Relaxed structures from a DFT study of an ordered alloy with P on 1 of 8 As sites in GaAs (F-43m); neutral Ga8As7P cell of symmetry F-43m, in tension along [111]

They can include metastable forms, forms that only their symmetry keeps from distorting, and reference structures, such as a clean host or a free molecule. Many lattices were held, and may come from another functional.

The crystal with its guest (Ga8As7P), relaxed in r2SCAN with the lattice free:
{"group": "F-43m", "cell": {"a": 11.284}, "sites": [["As", "4a", 0, 0, 0], ["As", "24g", 0.0001, 0.25, 0.25], ["Ga", "16e", 0.1226, 0.1226, 0.3774], ["Ga", "16e", 0.1251, 0.1251, 0.8749], ["P", "4b", 0, 0, 0.5]]}

The crystal with its guest (Ga8As7P), relaxed in r2SCAN with its tensile strain held at 1% and its other strains free:
{"group": "R3m", "cell": {"a": 7.965, "c": 19.74}, "sites": [["As", "3a", 0, 0, 0.6247], ["As", "9b", 0.0003, 0.5001, 0.6248], ["As", "9b", 0.1668, 0.3336, 0.4581], ["Ga", "3a", 0, 0, 0.0027], ["Ga", "3a", 0, 0, 0.5], ["Ga", "9b", 0.0004, 0.5002, 0.0002], ["Ga", "9b", 0.1698, 0.3395, 0.8328], ["P", "3a", 0, 0, 0.1249]]}

The crystal with its guest (Ga8As7P), relaxed in r2SCAN with its tensile strain held at 2.5% and its other strains free:
{"group": "R3m", "cell": {"a": 7.946, "c": 20.033}, "sites": [["As", "3a", 0, 0, 0.3756], ["As", "9b", 0, 0.5, 0.8756], ["As", "9b", 0.1668, 0.3336, 0.7089], ["Ga", "3a", 0, 0, 0.4995], ["Ga", "3a", 0, 0, 0.997], ["Ga", "9b", 0.006, 0.503, 0.5003], ["Ga", "9b", 0.1669, 0.3338, 0.3327], ["P", "3a", 0, 0, 0.8753]]}

The crystal with its guest (Ga8As7P), relaxed in r2SCAN with its tensile strain held at 5% and its other strains free:
{"group": "R3m", "cell": {"a": 7.92, "c": 20.522}, "sites": [["As", "3a", 0, 0, 0.6241], ["As", "9b", 0.0001, 0.5001, 0.1239], ["As", "9b", 0.0004, 0.5002, 0.6241], ["Ga", "3a", 0, 0, 0.0034], ["Ga", "3a", 0, 0, 0.501], ["Ga", "9b", 0.0006, 0.5003, 0.0009], ["Ga", "9b", 0.1696, 0.3391, 0.8334], ["P", "3a", 0, 0, 0.1245]]}

The crystal with its guest (Ga8As7P), relaxed in r2SCAN with its tensile strain held at 7.5% and its other strains free:
{"group": "R3m", "cell": {"a": 7.899, "c": 21.01}, "sites": [["As", "3a", 0, 0, 0.3761], ["As", "9b", 0.1668, 0.3336, 0.2096], ["As", "9b", 0.1669, 0.3338, 0.7094], ["Ga", "3a", 0, 0, 0.4988], ["Ga", "3a", 0, 0, 0.9964], ["Ga", "9b", 0.0057, 0.5029, 0.4998], ["Ga", "9b", 0.167, 0.334, 0.3322], ["P", "3a", 0, 0, 0.8754]]}

The crystal with its guest (Ga8As7P), relaxed in r2SCAN with its tensile strain held at 10% and its other strains free:
{"group": "R3m", "cell": {"a": 7.885, "c": 21.499}, "sites": [["As", "3a", 0, 0, 0.3762], ["As", "9b", 0.1668, 0.3336, 0.2097], ["As", "9b", 0.1669, 0.3339, 0.7094], ["Ga", "3a", 0, 0, 0.4988], ["Ga", "3a", 0, 0, 0.9965], ["Ga", "9b", 0.0057, 0.5028, 0.4999], ["Ga", "9b", 0.167, 0.334, 0.3321], ["P", "3a", 0, 0, 0.8752]]}

The crystal with its guest (Ga8As7P), relaxed in r2SCAN with its tensile strain held at 12.5% and its other strains free:
{"group": "R3m", "cell": {"a": 7.874, "c": 21.988}, "sites": [["As", "3a", 0, 0, 0.6243], ["As", "9b", 0.0003, 0.5002, 0.6242], ["As", "9b", 0.0006, 0.5003, 0.1238], ["Ga", "3a", 0, 0, 0.0027], ["Ga", "3a", 0, 0, 0.5013], ["Ga", "9b", 0.0008, 0.5004, 0.0011], ["Ga", "9b", 0.1696, 0.3392, 0.833], ["P", "3a", 0, 0, 0.1251]]}

The crystal with its guest (Ga8As7P), relaxed in r2SCAN with its tensile strain held at 17.5% and its other strains free:
{"group": "R3m", "cell": {"a": 7.873, "c": 22.965}, "sites": [["As", "3a", 0, 0, 0.6257], ["As", "9b", 0.0007, 0.5004, 0.1251], ["As", "9b", 0.167, 0.334, 0.9592], ["Ga", "3a", 0, 0, 0.5], ["Ga", "3a", 0, 0, 0.9995], ["Ga", "9b", 0.0004, 0.5002, 0.0003], ["Ga", "9b", 0.1697, 0.3395, 0.8313], ["P", "3a", 0, 0, 0.1273]]}

The crystal with its guest (Ga8As7P), relaxed in r2SCAN with its tensile strain held at 15% and its other strains free:
{"group": "R3m", "cell": {"a": 7.873, "c": 22.476}, "sites": [["As", "3a", 0, 0, 0.6248], ["As", "9b", 0.0006, 0.5003, 0.1244], ["As", "9b", 0.1667, 0.3335, 0.9582], ["Ga", "3a", 0, 0, 0.0012], ["Ga", "3a", 0, 0, 0.5009], ["Ga", "9b", 0.0006, 0.5003, 0.0008], ["Ga", "9b", 0.1697, 0.3394, 0.8323], ["P", "3a", 0, 0, 0.1261]]}

The crystal with its guest (Ga8As7P), relaxed in PBEsol with the lattice free:
{"group": "F-43m", "cell": {"a": 11.267}, "sites": [["As", "4d", 0.25, 0.25, 0.75], ["As", "24f", 0, 0, 0.2502], ["Ga", "16e", 0.1249, 0.1249, 0.8751], ["Ga", "16e", 0.1274, 0.1274, 0.3726], ["P", "4c", 0.25, 0.25, 0.25]]}

The crystal with its guest (Ga8As7P), relaxed in PBEsol with its tensile strain held at 1% and its other strains free:
{"group": "R3m", "cell": {"a": 7.952, "c": 19.71}, "sites": [["As", "3a", 0, 0, 0.3753], ["As", "9b", 0.0002, 0.5001, 0.8752], ["As", "9b", 0.1668, 0.3336, 0.7086], ["Ga", "3a", 0, 0, 0.4999], ["Ga", "3a", 0, 0, 0.9973], ["Ga", "9b", 0.0063, 0.5032, 0.5005], ["Ga", "9b", 0.1669, 0.3338, 0.333], ["P", "3a", 0, 0, 0.8752]]}

The crystal with its guest (Ga8As7P), relaxed in PBEsol with its tensile strain held at 2.5% and its other strains free:
{"group": "R3m", "cell": {"a": 7.932, "c": 20.003}, "sites": [["As", "3a", 0, 0, 0.3755], ["As", "9b", 0.0001, 0.5, 0.8756], ["As", "9b", 0.1669, 0.3337, 0.709], ["Ga", "3a", 0, 0, 0.4994], ["Ga", "3a", 0, 0, 0.9969], ["Ga", "9b", 0.0062, 0.5031, 0.5003], ["Ga", "9b", 0.1669, 0.3339, 0.3327], ["P", "3a", 0, 0, 0.8754]]}

The crystal with its guest (Ga8As7P), relaxed in PBEsol with its tensile strain held at 5% and its other strains free:
{"group": "R3m", "cell": {"a": 7.904, "c": 20.491}, "sites": [["As", "3a", 0, 0, 0.624], ["As", "9b", 0.0002, 0.5001, 0.1238], ["As", "9b", 0.0005, 0.5003, 0.6239], ["Ga", "3a", 0, 0, 0.0036], ["Ga", "3a", 0, 0, 0.5011], ["Ga", "9b", 0.0007, 0.5004, 0.001], ["Ga", "9b", 0.1696, 0.3393, 0.8334], ["P", "3a", 0, 0, 0.1245]]}

The crystal with its guest (Ga8As7P), relaxed in PBEsol with its tensile strain held at 7.5% and its other strains free:
{"group": "R3m", "cell": {"a": 7.881, "c": 20.979}, "sites": [["As", "3a", 0, 0, 0.3764], ["As", "9b", 0.1667, 0.3335, 0.2099], ["As", "9b", 0.1671, 0.3341, 0.7096], ["Ga", "3a", 0, 0, 0.4987], ["Ga", "3a", 0, 0, 0.9959], ["Ga", "9b", 0.0058, 0.5029, 0.4996], ["Ga", "9b", 0.167, 0.3341, 0.3321], ["P", "3a", 0, 0, 0.8755]]}

The crystal with its guest (Ga8As7P), relaxed in PBEsol with its tensile strain held at 10% and its other strains free:
{"group": "R3m", "cell": {"a": 7.865, "c": 21.467}, "sites": [["As", "3a", 0, 0, 0.6236], ["As", "9b", 0.0003, 0.5002, 0.1233], ["As", "9b", 0.0008, 0.5004, 0.6237], ["Ga", "3a", 0, 0, 0.004], ["Ga", "3a", 0, 0, 0.5016], ["Ga", "9b", 0.0008, 0.5004, 0.0014], ["Ga", "9b", 0.1695, 0.3391, 0.8337], ["P", "3a", 0, 0, 0.1245]]}

The crystal with its guest (Ga8As7P), relaxed in PBEsol with its tensile strain held at 12.5% and its other strains free:
{"group": "R3m", "cell": {"a": 7.853, "c": 21.954}, "sites": [["As", "3a", 0, 0, 0.376], ["As", "9b", 0.1669, 0.3338, 0.2099], ["As", "9b", 0.167, 0.334, 0.7094], ["Ga", "3a", 0, 0, 0.4984], ["Ga", "3a", 0, 0, 0.9965], ["Ga", "9b", 0.0058, 0.5029, 0.5], ["Ga", "9b", 0.1671, 0.3342, 0.332], ["P", "3a", 0, 0, 0.8752]]}

The crystal with its guest (Ga8As7P), relaxed in PBEsol with its tensile strain held at 15% and its other strains free:
{"group": "R3m", "cell": {"a": 7.847, "c": 22.442}, "sites": [["As", "3a", 0, 0, 0.6243], ["As", "9b", 0.0005, 0.5003, 0.6244], ["As", "9b", 0.0007, 0.5003, 0.1238], ["Ga", "3a", 0, 0, 0.0027], ["Ga", "3a", 0, 0, 0.5013], ["Ga", "9b", 0.0008, 0.5004, 0.0011], ["Ga", "9b", 0.1696, 0.3392, 0.8328], ["P", "3a", 0, 0, 0.1254]]}

The crystal with its guest (Ga8As7P), relaxed in PBEsol with its tensile strain held at 17.5% and its other strains free:
{"group": "R3m", "cell": {"a": 7.848, "c": 22.93}, "sites": [["As", "3a", 0, 0, 0.3749], ["As", "9b", 0.1667, 0.3334, 0.7081], ["As", "9b", 0.1671, 0.3343, 0.2088], ["Ga", "3a", 0, 0, 0.4994], ["Ga", "3a", 0, 0, 0.9988], ["Ga", "9b", 0.006, 0.503, 0.5017], ["Ga", "9b", 0.167, 0.334, 0.3326], ["P", "3a", 0, 0, 0.8734]]}

The crystal with its guest (Ga8As7P), relaxed in PBEsol with its tensile strain held at 20% and its other strains free:
{"group": "R3m", "cell": {"a": 7.857, "c": 23.418}, "sites": [["As", "3a", 0, 0, 0.3736], ["As", "9b", 0.0011, 0.5006, 0.3733], ["As", "9b", 0.1673, 0.3345, 0.208], ["Ga", "3a", 0, 0, 0.0016], ["Ga", "3a", 0, 0, 0.5003], ["Ga", "9b", 0.0061, 0.5031, 0.5031], ["Ga", "9b", 0.1668, 0.3335, 0.3332], ["P", "3a", 0, 0, 0.8717]]}

The crystal with its guest (Ga8As7P), relaxed in PBEsol with its tensile strain held at 15.9% and its other strains free:
{"group": "R3m", "cell": {"a": 7.847, "c": 22.618}, "sites": [["As", "3a", 0, 0, 0.6247], ["As", "9b", 0.0003, 0.5001, 0.6247], ["As", "9b", 0.001, 0.5005, 0.124], ["Ga", "3a", 0, 0, 0.002], ["Ga", "3a", 0, 0, 0.5013], ["Ga", "9b", 0.0009, 0.5005, 0.001], ["Ga", "9b", 0.1696, 0.3393, 0.8323], ["P", "3a", 0, 0, 0.1258]]}

The crystal with its guest (Ga8As7P), relaxed in RPBE with the lattice free:
{"group": "F-43m", "cell": {"a": 11.545}, "sites": [["As", "4b", 0, 0, 0.5], ["As", "24g", 0.0001, 0.25, 0.75], ["Ga", "16e", 0.1225, 0.1225, 0.8775], ["Ga", "16e", 0.1252, 0.1252, 0.3748], ["P", "4a", 0, 0, 0]]}

The crystal with its guest (Ga8As7P), relaxed in RPBE with its tensile strain held at 1% and its other strains free:
{"group": "R3m", "cell": {"a": 8.151, "c": 20.197}, "sites": [["As", "3a", 0, 0, 0.3752], ["As", "9b", 0, 0.5, 0.8752], ["As", "9b", 0.1667, 0.3335, 0.7086], ["Ga", "3a", 0, 0, 0.4999], ["Ga", "3a", 0, 0, 0.9973], ["Ga", "9b", 0.0065, 0.5033, 0.5006], ["Ga", "9b", 0.1669, 0.3338, 0.3331], ["P", "3a", 0, 0, 0.8751]]}

The crystal with its guest (Ga8As7P), relaxed in RPBE with its tensile strain held at 2.5% and its other strains free:
{"group": "R3m", "cell": {"a": 8.136, "c": 20.497}, "sites": [["As", "3a", 0, 0, 0.6245], ["As", "9b", 0.0001, 0.5, 0.1244], ["As", "9b", 0.0002, 0.5001, 0.6245], ["Ga", "3a", 0, 0, 0.0031], ["Ga", "3a", 0, 0, 0.5004], ["Ga", "9b", 0.0005, 0.5003, 0.0005], ["Ga", "9b", 0.1698, 0.3397, 0.833], ["P", "3a", 0, 0, 0.1248]]}

The crystal with its guest (Ga8As7P), relaxed in RPBE with its tensile strain held at 5% and its other strains free:
{"group": "R3m", "cell": {"a": 8.114, "c": 20.997}, "sites": [["As", "3a", 0, 0, 0.6241], ["As", "9b", 0.0001, 0.5, 0.124], ["As", "9b", 0.0004, 0.5002, 0.6242], ["Ga", "3a", 0, 0, 0.0036], ["Ga", "3a", 0, 0, 0.5007], ["Ga", "9b", 0.0006, 0.5003, 0.0008], ["Ga", "9b", 0.1697, 0.3394, 0.8333], ["P", "3a", 0, 0, 0.1248]]}

The crystal with its guest (Ga8As7P), relaxed in RPBE with its tensile strain held at 7.5% and its other strains free:
{"group": "R3m", "cell": {"a": 8.095, "c": 21.497}, "sites": [["As", "3a", 0, 0, 0.3759], ["As", "9b", 0.1668, 0.3336, 0.2095], ["As", "9b", 0.1669, 0.3338, 0.7093], ["Ga", "3a", 0, 0, 0.499], ["Ga", "3a", 0, 0, 0.9964], ["Ga", "9b", 0.0061, 0.5031, 0.5001], ["Ga", "9b", 0.167, 0.334, 0.3323], ["P", "3a", 0, 0, 0.8753]]}

The crystal with its guest (Ga8As7P), relaxed in RPBE with its tensile strain held at 10% and its other strains free:
{"group": "R3m", "cell": {"a": 8.081, "c": 21.997}, "sites": [["As", "3a", 0, 0, 0.6242], ["As", "9b", 0.0004, 0.5002, 0.6243], ["As", "9b", 0.0005, 0.5002, 0.1239], ["Ga", "3a", 0, 0, 0.0032], ["Ga", "3a", 0, 0, 0.5011], ["Ga", "9b", 0.0008, 0.5004, 0.001], ["Ga", "9b", 0.1698, 0.3395, 0.833], ["P", "3a", 0, 0, 0.1251]]}

The crystal with its guest (Ga8As7P), relaxed in RPBE with its tensile strain held at 12.5% and its other strains free:
{"group": "R3m", "cell": {"a": 8.073, "c": 22.496}, "sites": [["As", "3a", 0, 0, 0.6247], ["As", "9b", 0.0002, 0.5001, 0.6247], ["As", "9b", 0.0006, 0.5003, 0.1241], ["Ga", "3a", 0, 0, 0.0023], ["Ga", "3a", 0, 0, 0.5009], ["Ga", "9b", 0.0008, 0.5004, 0.0008], ["Ga", "9b", 0.1699, 0.3397, 0.8325], ["P", "3a", 0, 0, 0.1256]]}

The crystal with its guest (Ga8As7P), relaxed in RPBE with its tensile strain held at 15% and its other strains free:
{"group": "R3m", "cell": {"a": 8.07, "c": 22.996}, "sites": [["As", "3a", 0, 0, 0.6254], ["As", "9b", 0.0008, 0.5004, 0.1248], ["As", "9b", 0.1667, 0.3335, 0.9588], ["Ga", "3a", 0, 0, 0.0009], ["Ga", "3a", 0, 0, 0.5004], ["Ga", "9b", 0.0007, 0.5003, 0.0004], ["Ga", "9b", 0.17, 0.3399, 0.8316], ["P", "3a", 0, 0, 0.1266]]}

The crystal with its guest (Ga8As7P), relaxed in RPBE with its tensile strain held at 17.5% and its other strains free:
{"group": "R3m", "cell": {"a": 8.073, "c": 23.496}, "sites": [["As", "3a", 0, 0, 0.6265], ["As", "9b", 0.0009, 0.5005, 0.1257], ["As", "9b", 0.1672, 0.3345, 0.9601], ["Ga", "3a", 0, 0, 0.4994], ["Ga", "3a", 0, 0, 0.9981], ["Ga", "9b", 0.0003, 0.5001, 0.9998], ["Ga", "9b", 0.1701, 0.3402, 0.8303], ["P", "3a", 0, 0, 0.1283]]}

The crystal with its guest (Ga8As7P), relaxed in RPBE with its tensile strain held at 16.25% and its other strains free:
{"group": "R3m", "cell": {"a": 8.072, "c": 23.246}, "sites": [["As", "3a", 0, 0, 0.626], ["As", "9b", 0.0009, 0.5005, 0.1252], ["As", "9b", 0.1669, 0.3339, 0.9594], ["Ga", "3a", 0, 0, 0.5001], ["Ga", "3a", 0, 0, 0.9996], ["Ga", "9b", 0.0006, 0.5003, 0.0001], ["Ga", "9b", 0.1701, 0.3402, 0.831], ["P", "3a", 0, 0, 0.1273]]}

The crystal with its guest (Ga8As7P), relaxed in RPBE with its tensile strain held at 14.04% and its other strains free:
{"group": "R3m", "cell": {"a": 8.071, "c": 22.804}, "sites": [["As", "3a", 0, 0, 0.6251], ["As", "9b", 0.0008, 0.5004, 0.1246], ["As", "9b", 0.1667, 0.3334, 0.9585], ["Ga", "3a", 0, 0, 0.0012], ["Ga", "3a", 0, 0, 0.5007], ["Ga", "9b", 0.0009, 0.5004, 0.0006], ["Ga", "9b", 0.17, 0.34, 0.8319], ["P", "3a", 0, 0, 0.1262]]}
